Relaxed structures from a DFT study of interstitial H in amorphous In-Ga-Zn oxide (In:Ga:Zn = 2:3:1)

They can include metastable forms and reference structures, such as a clean host or a free molecule. Learned potentials proposed many of the starting structures, and made any amorphous part.

A periodic cell (Ga36In24O102Zn12), relaxed in r2SCAN:
174
Lattice="12.9499 0 0 0 12.9499 0 0 0 12.9499" pbc="T T T"
O 11.784 9.633 0.013
In 11.638 3.136 0.147
O 7.953 6.356 0.207
O 0.276 6.923 0.152
Ga 0.351 12.818 0.346
Zn 10.002 10.342 0.417
O 0.304 1.797 0.506
O 6.347 8.762 0.604
O 5.013 0.749 0.693
Zn 9.609 5.564 0.8
O 6.772 11.347 0.949
In 6.558 5.151 1.236
O 1.509 11.566 1.23
O 3.104 5.516 1.395
O 10.097 2.011 1.455
O 9.531 11.955 1.504
O 2.655 2.444 1.56
Ga 8.336 2.482 1.589
In 12.248 8.358 1.608
In 3.021 0.159 1.665
O 5.498 3.355 1.678
O 12.588 4.217 1.701
O 12.126 12.581 1.802
In 1.084 5.721 1.858
O 10.449 6.828 1.928
O 1.91 8.43 1.879
Ga 7.823 12.446 1.905
In 3.937 7.706 2.11
Ga 6.631 9.8 2.132
O 8.269 4.237 2.22
O 10.223 9.52 2.233
O 7.429 1.145 2.507
Ga 10.902 0.788 2.552
Zn 5.498 1.3 2.637
In 0.761 2.52 2.581
O 5.631 6.455 2.558
In 3.726 3.955 2.723
O 4.954 9.529 2.855
Ga 9.522 8.032 3.039
O 7.73 8.409 3.016
O 4.442 12.467 3.007
O 0.055 6.938 3.146
Ga 9.659 11.033 3.248
In 0.554 11.636 3.155
O 1.63 0.597 3.301
O 12.832 9.594 3.287
O 7.679 11.139 3.332
Zn 11.45 5.916 3.509
O 12.03 1.916 3.553
O 1.663 4.249 3.589
Ga 1.593 8.718 3.784
Ga 4.099 10.86 3.837
Ga 6.712 7.117 3.889
O 4.397 2.162 4.007
O 10.239 12.694 3.951
Ga 8.5 4.215 4.114
O 3.111 7.651 4.088
O 2.28 10.604 4.195
O 9.265 2.454 4.422
O 8.07 6.034 4.518
O 10.586 7.559 4.538
O 4.435 4.789 4.594
O 10.27 4.87 4.567
Zn 2.802 1.265 4.679
O 10.013 10.17 4.818
In 11.2 3.025 5.058
O 7.057 3.374 5.094
Zn 6.868 11.595 5.054
Ga 5.244 3.282 5.233
In 11.841 9.248 5.201
O 12.632 11.619 5.229
Ga 1.383 4.45 5.437
O 5.857 7.673 5.372
O 4.999 11.105 5.415
In 4.038 6.571 5.62
Ga 11.056 12.622 5.622
Ga 8.086 1.889 5.736
Ga 9.469 6.601 5.719
O 0.869 8.774 5.66
O 7.201 0.334 5.945
O 2.09 2.832 5.919
O 12.544 4.393 5.987
O 1.997 6.026 6.153
O 2.543 0.282 6.321
O 11.354 1.356 6.297
In 1.484 11.375 6.319
O 8.665 8.221 6.378
Ga 9.36 10.047 6.553
O 7.534 10.498 6.631
Ga 6.859 8.529 6.741
Ga 1.136 7.478 6.927
O 5.035 2.674 6.957
O 10.061 11.85 6.986
Ga 4.554 10.7 7.162
Ga 1.723 1.761 7.331
O 11.115 9.45 7.266
Zn 4.39 0.855 7.37
O 8.825 2.406 7.379
O 9.868 5.969 7.388
O 12.372 7.022 7.511
O 2.798 10.341 7.471
O 4.472 5.872 7.575
O 5.306 9.108 7.558
Ga 12.168 5.154 7.682
Zn 7.279 12.248 7.681
Ga 4.971 4.149 8.133
O 5.171 12.194 8.092
In 10.813 1.895 8.235
O 7.024 7.254 8.215
O 0.521 11.752 8.219
O 0.257 1.782 8.422
O 2.157 7.782 8.42
In 11.496 11.203 8.467
O 0.822 4.823 8.582
Ga 8.778 6.908 8.574
O 2.933 1.233 8.701
O 11.283 3.881 8.746
Ga 7.738 2.512 8.885
Ga 11.613 8.022 8.935
O 7.337 0.709 9.089
O 3.428 3.861 9.068
O 6.519 3.911 9.127
In 2.6 5.802 9.052
In 5.15 7.761 9.106
O 11.128 0.196 9.324
O 9.766 8.366 9.287
In 2.131 9.741 9.432
O 8.128 10.933 9.461
O 12.7 9.413 9.593
In 1.095 0.202 9.737
Zn 0.315 3.377 9.76
Zn 4.465 12.588 9.989
O 9.081 2.836 10.118
O 8.651 5.842 10.101
Ga 3.295 2.446 10.189
O 4.57 6.073 10.228
O 4.043 9.181 10.151
O 2.643 11.777 10.236
O 11.701 6.602 10.255
Ga 9.206 9.779 10.351
Ga 7.595 12.399 10.429
In 10.362 4.718 10.478
In 6.671 5.56 10.607
O 10.755 10.856 10.623
O 4.783 1.525 10.745
O 1.479 2.102 10.793
O 6.517 7.793 11.018
O 1.896 6.079 11.062
O 5.968 11.946 11.14
Ga 10.827 12.812 11.098
O 12.445 4.268 11.406
Ga 0.096 6.048 11.415
Ga 12.511 10.154 11.372
O 8.937 0.044 11.536
O 1.408 9.696 11.607
O 12.7 12.207 11.592
Ga 9.089 1.963 11.744
O 10.926 1.609 11.793
O 3.343 3.419 12.02
In 4.93 9.091 11.991
O 8.896 9.3 12.108
In 3.648 5.578 12.161
Zn 2.448 11.306 12.189
O 5.735 4.726 12.283
In 5.371 2.547 12.542
O 9.915 4.197 12.5
Ga 7.641 8.013 12.483
O 2.307 0.382 12.628
Ga 2.011 2.233 12.658
O 7.62 2.356 12.81
Zn 1.833 8.274 12.845
O 3.727 7.631 12.894
O 4.138 10.798 12.938
Ga 5.437 12.075 12.882
